Relaxed structures: P63/mmc TaS2(0001) on P-6m2 NbN(10-10)

7 cells of TaS2(0001) on 8 of NbN(10-10), with [1-100] along [1-210]; the film is strained by +2.5% and −1.2% in the plane and −0.8% along its normal. The learned potential PET-MAD placed the film on the substrate, for up to three pairs of terminations. DFT then relaxed up to 6 Å on each side of the interface, with the rest of the substrate held and the rest of the film rigid, and the same atoms of each slab alone.

The interface (40 N, 40 Nb, 28 S and 14 Ta atoms), relaxed in r2SCAN+rVV10:
122
Lattice="0 5.8961 0 -11.491 -2.9481 0 0 0 35.84" pbc="T T F"
Nb -8.619 -0.002 6.66
Nb -5.746 -0.002 6.66
Nb -2.873 -0.002 6.66
Nb -8.619 2.946 6.66
Nb -5.746 2.946 6.66
Nb -2.873 2.946 6.66
Nb 0 2.946 6.66
Nb 0 5.895 6.66
N -10.057 -1.477 7.503
N -7.184 -1.477 7.503
N -10.057 1.471 7.503
N -7.184 1.471 7.503
N -4.311 1.471 7.503
N -1.439 1.471 7.503
N -4.311 4.419 7.503
N -1.439 4.419 7.503
Nb -8.62 -1.475 9.187
Nb -8.62 1.473 9.187
Nb -5.747 1.473 9.187
Nb -2.874 1.473 9.187
Nb -0.001 1.473 9.187
Nb -5.747 4.421 9.187
Nb -2.874 4.421 9.187
Nb -0.001 4.421 9.187
N -10.057 -0.001 10.048
N -7.185 -0.001 10.048
N -4.312 -0.001 10.048
N -1.439 -0.001 10.048
N -10.057 2.947 10.048
N -7.185 2.947 10.048
N -4.312 2.947 10.048
N -1.439 2.947 10.048
Nb -8.618 0 11.751
Nb -5.746 0 11.751
Nb -2.873 0 11.751
Nb 0 0 11.751
Nb -8.618 2.948 11.751
Nb -5.746 2.948 11.751
Nb -2.873 2.948 11.751
Nb 0 2.948 11.751
N -10.055 -1.474 12.602
N -7.182 -1.474 12.602
N -10.055 1.474 12.602
N -7.182 1.474 12.602
N -4.309 1.474 12.602
N -1.436 1.474 12.602
N -4.309 4.422 12.602
N -1.436 4.422 12.602
Nb -8.618 -1.474 14.313
Nb -8.618 1.474 14.313
Nb -5.746 1.476 14.313
Nb -2.873 1.478 14.312
Nb 0 1.476 14.313
Nb -5.746 4.419 14.313
Nb -2.873 4.418 14.312
Nb 0 4.419 14.312
N -7.179 0 15.147
N -4.308 0 15.141
N -1.438 0 15.141
N -10.058 2.948 15.146
N -10.051 0.001 15.152
N -7.185 2.949 15.152
N -4.311 2.949 15.155
N -1.435 2.949 15.155
Nb -8.619 0.004 16.938
Nb -5.747 0.004 16.918
Nb -2.873 0.004 16.909
Nb 0 0.004 16.917
Nb -8.618 2.952 16.936
Nb -5.745 2.951 16.953
Nb -2.873 2.951 16.959
Nb -0.001 2.951 16.953
N -10.056 -1.475 17.475
N -7.182 -1.472 17.476
N -10.055 1.476 17.475
N -7.181 1.473 17.475
N -4.309 1.471 17.472
N -1.438 1.471 17.472
N -4.309 4.427 17.474
N -1.437 4.427 17.473
S -11.131 0.026 20.131
S -7.863 0.023 20.141
S -4.556 0.025 20.149
S -1.227 0.025 20.149
S -9.407 2.971 20.14
S -6.135 2.973 20.131
S -2.887 2.977 20.126
Ta -9.472 -0.973 21.685
Ta -6.181 -0.949 21.68
Ta -11.09 2.004 21.679
Ta -7.798 1.98 21.684
Ta -4.519 1.97 21.687
Ta -1.256 1.969 21.688
Ta -2.89 4.966 21.677
S -11.109 0.045 23.215
S -7.832 0.032 23.224
S -4.542 0.027 23.234
S -1.241 0.027 23.236
S -9.438 2.979 23.227
S -6.159 2.99 23.216
S -2.889 3 23.212
S -11.099 -1.877 26.203
S -7.816 -1.877 26.203
S -9.457 1.072 26.203
S -6.174 1.072 26.203
S -2.891 1.072 26.203
S -4.532 4.02 26.203
S -1.249 4.02 26.203
Ta -9.459 -0.885 27.74
Ta -6.176 -0.885 27.74
Ta -11.101 2.063 27.74
Ta -7.817 2.063 27.74
Ta -4.534 2.063 27.74
Ta -1.251 2.063 27.74
Ta -2.893 5.011 27.74
S -11.103 -1.883 29.291
S -7.819 -1.883 29.291
S -9.461 1.065 29.291
S -6.178 1.065 29.291
S -2.895 1.065 29.291
S -4.536 4.013 29.291
S -1.253 4.013 29.291

The strained slab of P63/mmc TaS2(0001) alone (28 S and 14 Ta atoms), relaxed in r2SCAN+rVV10:
42
Lattice="0 5.8961 0 -11.491 -2.9481 0 0 0 22.4" pbc="T T F"
S -11.105 0.038 6.617
S -7.822 0.039 6.617
S -4.539 0.039 6.617
S -1.255 0.039 6.617
S -9.464 2.987 6.617
S -6.181 2.987 6.617
S -2.897 2.987 6.617
Ta -9.462 -0.951 8.168
Ta -6.179 -0.951 8.168
Ta -11.104 1.996 8.168
Ta -7.821 1.996 8.168
Ta -4.538 1.997 8.168
Ta -1.255 1.997 8.168
Ta -2.896 4.944 8.168
S -11.106 0.042 9.711
S -7.823 0.043 9.711
S -4.54 0.042 9.711
S -1.257 0.043 9.711
S -9.465 2.991 9.711
S -6.182 2.99 9.711
S -2.899 2.991 9.711
S -11.108 -1.881 12.694
S -7.825 -1.881 12.694
S -9.467 1.067 12.694
S -6.184 1.067 12.694
S -2.901 1.067 12.694
S -4.542 4.015 12.694
S -1.259 4.015 12.694
Ta -9.469 -0.89 14.232
Ta -6.186 -0.89 14.232
Ta -11.11 2.058 14.232
Ta -7.827 2.058 14.232
Ta -4.544 2.058 14.232
Ta -1.261 2.058 14.232
Ta -2.902 5.007 14.232
S -11.112 -1.887 15.783
S -7.829 -1.887 15.783
S -9.471 1.06 15.783
S -6.188 1.06 15.783
S -2.904 1.06 15.783
S -4.546 4.009 15.783
S -1.263 4.009 15.783
